Relaxed point defects in Fe2Co3Si (P-3m1)

Each is one defect in a periodic cell, named by the atoms that it adds and removes. Nearby atoms may have rearranged, and its site needn't be the most stable one. Unless it was free, the lattice is the bulk crystal's, which may come from another functional.

One Fe vacancy (Co42Fe27Si14, net moment 144.3 μB), relaxed in r2SCAN:
83
Lattice="-1.9878 -10.3291 0 -7.9514 6.8861 0 3.9757 0 -9.7514" pbc="T T T"
Fe 1.987 -3.443 -9.75
Fe -5.964 -3.444 -9.733
Co -1.99 -5.734 -8.934
Co 1.988 -5.743 -8.93
Co -3.971 -2.295 -8.93
Co 0.001 -2.294 -8.934
Co -1.988 1.149 -8.933
Co 1.984 1.15 -8.926
Co -3.977 4.586 -8.926
Fe -3.984 -4.583 -8.09
Fe -0.001 -4.59 -8.106
Fe -5.963 -1.161 -8.087
Fe -1.987 -1.149 -8.105
Fe 1.997 -1.143 -8.086
Fe -3.976 2.295 -8.1
Fe 0 2.298 -8.102
Co -0.005 -6.887 -7.294
Co -5.964 -3.444 -7.299
Co -1.985 -3.437 -7.297
Co 1.991 -3.448 -7.293
Co -3.971 -0.004 -7.295
Co 0.001 0.006 -7.295
Co -1.993 3.442 -7.295
Si -1.996 -5.731 -6.482
Si -4.013 -2.319 -6.452
Si 0.009 -2.292 -6.482
Si -5.965 1.137 -6.479
Si -1.987 1.148 -6.482
Si 0.039 -9.203 -6.448
Si -3.977 4.635 -6.449
Co -1.989 -8.031 -5.685
Co -3.953 -4.604 -5.689
Co 0 -4.591 -5.683
Co 1.964 -1.16 -5.686
Co -5.962 -1.122 -5.688
Co -1.985 -1.147 -5.686
Co -3.977 2.293 -5.685
Fe -3.984 -6.871 -4.876
Fe 0.009 -6.901 -4.875
Fe -2.004 -3.443 -4.877
Fe -3.983 -0.014 -4.877
Fe 0.016 0 -4.874
Fe -5.956 3.458 -4.875
Co -1.986 -5.741 -4.067
Co -7.974 -2.282 -4.062
Co -3.952 -2.283 -4.065
Co -0.003 -2.296 -4.066
Co -5.962 1.15 -4.067
Co -1.988 1.148 -4.069
Co -3.977 4.565 -4.064
Si -1.98 -8.041 -3.269
Si -4.014 -4.569 -3.304
Si 0 -4.591 -3.27
Si -5.962 -1.192 -3.303
Si -1.997 -1.151 -3.27
Si -3.974 2.306 -3.272
Si -5.926 5.762 -3.3
Co -3.971 -6.885 -2.457
Co -5.963 -3.442 -2.453
Co -1.989 -3.449 -2.456
Co -7.947 0.001 -2.457
Co -3.979 0.005 -2.458
Co -0.003 -0.006 -2.454
Co -5.968 3.447 -2.456
Fe -5.964 -5.725 -1.665
Fe -7.943 -2.303 -1.662
Fe -3.985 -2.3 -1.666
Fe -5.963 1.148 -1.651
Fe -1.987 -5.741 -1.65
Fe -0.001 -2.294 -1.646
Fe -1.987 1.147 -1.645
Co -1.986 -8.038 -0.818
Co -7.956 -4.591 -0.821
Co -3.972 -4.593 -0.826
Co -5.962 -1.143 -0.826
Co -1.989 -1.149 -0.818
Co -7.952 2.294 -0.818
Co -3.976 2.3 -0.822
Fe -3.976 -6.886 0
Fe -5.963 -3.442 -0.018
Fe -7.952 -0.004 0
Fe -3.974 0 -0.001
Fe -5.963 3.447 0

One Co vacancy (Co41Fe28Si14, net moment 148.3 μB), relaxed in r2SCAN:
83
Lattice="-1.9878 -10.3291 0 -7.9514 6.8861 0 3.9757 0 -9.7514" pbc="T T T"
Fe 1.986 -10.325 -9.747
Fe 0.003 -6.888 -9.75
Fe 1.988 -3.452 -9.748
Co -1.989 -5.735 -8.934
Co 1.988 -5.749 -8.919
Co -3.983 -2.291 -8.917
Co 0 -2.295 -8.931
Co -1.986 1.148 -8.932
Co 1.994 1.152 -8.918
Co -3.976 4.588 -8.931
Fe -3.974 -4.592 -8.108
Fe -0.003 -4.586 -8.109
Fe 1.985 -1.153 -8.107
Fe -1.982 -1.146 -8.111
Fe -3.974 2.296 -8.108
Fe -0.003 2.296 -8.109
Fe -5.964 -1.148 -7.971
Co -0.018 -6.875 -7.303
Co -5.965 -3.464 -7.302
Co 1.987 -3.454 -7.287
Co -1.996 -3.437 -7.29
Co -3.956 0.009 -7.306
Co 0.009 0.004 -7.289
Co -1.988 3.443 -7.29
Si 0.029 -9.163 -6.471
Si -1.99 -5.735 -6.482
Si -4.006 -2.279 -6.473
Si 0 -2.295 -6.483
Si -5.962 1.111 -6.473
Si -1.984 1.147 -6.482
Si -3.977 4.587 -6.482
Co -1.98 -8.031 -5.679
Co -3.982 -4.584 -5.68
Co 0.007 -4.601 -5.68
Co -2 -1.149 -5.68
Co 1.992 -1.136 -5.68
Co -3.977 2.287 -5.68
Fe 0.099 -6.944 -4.915
Fe -1.979 -3.455 -4.876
Fe -5.964 -3.327 -4.915
Fe -4.075 -0.057 -4.918
Fe -0.015 -0.001 -4.875
Fe -1.987 3.443 -4.874
Fe -5.958 3.456 -4.876
Co -1.966 -5.757 -4.079
Co -7.973 -2.305 -4.057
Co -3.956 -2.308 -4.061
Co 0 -2.296 -4.07
Co -2.012 1.138 -4.079
Co -5.962 1.17 -4.061
Co -3.972 4.618 -4.081
Si -1.991 -8.036 -3.26
Si -3.973 -4.593 -3.269
Si 0.001 -4.598 -3.267
Si -5.964 -1.147 -3.316
Si -1.993 -1.145 -3.266
Si -3.974 2.3 -3.27
Si -5.959 5.744 -3.267
Co -3.975 -6.887 -2.459
Co -5.963 -3.433 -2.47
Co -1.985 -3.449 -2.457
Co -7.947 -0.005 -2.469
Co -3.981 -0.002 -2.471
Co -0.005 0 -2.455
Co -5.962 3.449 -2.458
Fe -5.964 -5.729 -1.652
Fe -1.983 -5.747 -1.644
Fe -7.956 -2.294 -1.634
Fe -3.974 -2.296 -1.643
Fe -0.001 -2.297 -1.643
Fe -5.962 1.15 -1.643
Fe -1.991 1.146 -1.644
Co -1.99 -8.036 -0.794
Co -7.953 -4.589 -0.821
Co -3.976 -4.592 -0.823
Co -5.963 -1.145 -0.834
Co -1.986 -1.149 -0.82
Co -7.951 2.292 -0.822
Co -3.974 2.299 -0.824
Fe -5.969 -3.437 -0.005
Fe -7.954 -0.004 -0.005
Fe -3.971 0.004 -0.005
Fe -5.963 3.444 0

One Si vacancy (Co42Fe28Si13, net moment 150.3 μB), relaxed in r2SCAN:
83
Lattice="-1.9878 -10.3291 0 -7.9514 6.8861 0 3.9757 0 -9.7514" pbc="T T T"
Fe 0.005 -6.887 -9.75
Co -1.99 -5.735 -8.939
Co 1.99 -5.746 -8.925
Co -3.983 -2.29 -8.925
Co 0.002 -2.294 -8.939
Co -1.984 1.151 -8.939
Co 1.995 1.153 -8.924
Co -3.975 4.589 -8.937
Fe -3.973 -4.59 -8.109
Fe -0.003 -4.586 -8.111
Fe -1.983 -1.145 -8.107
Fe 1.986 -1.15 -8.109
Fe -3.974 2.296 -8.109
Fe -0.002 2.297 -8.109
Fe -5.962 -1.146 -7.97
Co -0.015 -6.875 -7.305
Co -5.964 -3.461 -7.306
Co -1.993 -3.438 -7.297
Co 1.989 -3.45 -7.297
Co -3.958 0.01 -7.306
Co 0.008 0.005 -7.296
Co -1.987 3.444 -7.296
Si 0.03 -9.16 -6.475
Si -1.983 -5.739 -6.485
Si -4.007 -2.28 -6.477
Si 0.001 -2.294 -6.491
Si -5.958 1.112 -6.477
Si -1.991 1.145 -6.485
Si -3.976 4.597 -6.485
Co -1.982 -8.031 -5.684
Co -3.979 -4.585 -5.685
Co 0.016 -4.603 -5.689
Co -2.006 -1.153 -5.687
Co 1.992 -1.126 -5.688
Co -3.977 2.291 -5.685
Fe 0.133 -6.961 -4.898
Fe -1.964 -3.465 -4.887
Fe -5.964 -3.287 -4.898
Fe -4.106 -0.076 -4.899
Fe -0.03 -0.007 -4.885
Fe -1.986 3.444 -4.881
Fe -5.955 3.476 -4.887
Co -1.963 -5.759 -4.083
Co -8.017 -2.327 -4.067
Co -3.912 -2.334 -4.071
Co 0 -2.295 -4.077
Co -2.015 1.14 -4.083
Co -5.958 1.223 -4.071
Co -3.969 4.623 -4.086
Co -5.962 -1.146 -3.383
Si -1.998 -8.036 -3.265
Si -3.967 -4.599 -3.274
Si 0 -4.593 -3.273
Si -1.988 -1.146 -3.271
Si -3.971 2.308 -3.274
Si -5.962 5.741 -3.272
Co -3.974 -6.886 -2.461
Co -5.963 -3.452 -2.466
Co -1.98 -3.45 -2.46
Co -7.963 0.006 -2.464
Co -3.963 0.009 -2.466
Co -0.008 -0.002 -2.457
Co -5.962 3.454 -2.461
Fe -5.964 -5.737 -1.656
Fe -7.94 -2.284 -1.66
Fe -3.99 -2.286 -1.669
Fe 0 -2.296 -1.65
Fe -5.961 1.132 -1.669
Fe -1.989 -5.742 -1.647
Fe -1.982 1.151 -1.647
Co -1.987 -8.033 -0.796
Co -7.953 -4.588 -0.824
Co -3.977 -4.59 -0.825
Co -5.962 -1.144 -0.822
Co -1.985 -1.149 -0.823
Co -7.95 2.294 -0.824
Co -3.973 2.297 -0.825
Fe -1.986 -10.322 -0.001
Fe -5.969 -3.433 -0.013
Fe -1.989 -3.449 -0.005
Fe -7.95 -0.004 -0.01
Fe -3.972 0.002 -0.013
Fe -5.962 3.442 -0.007
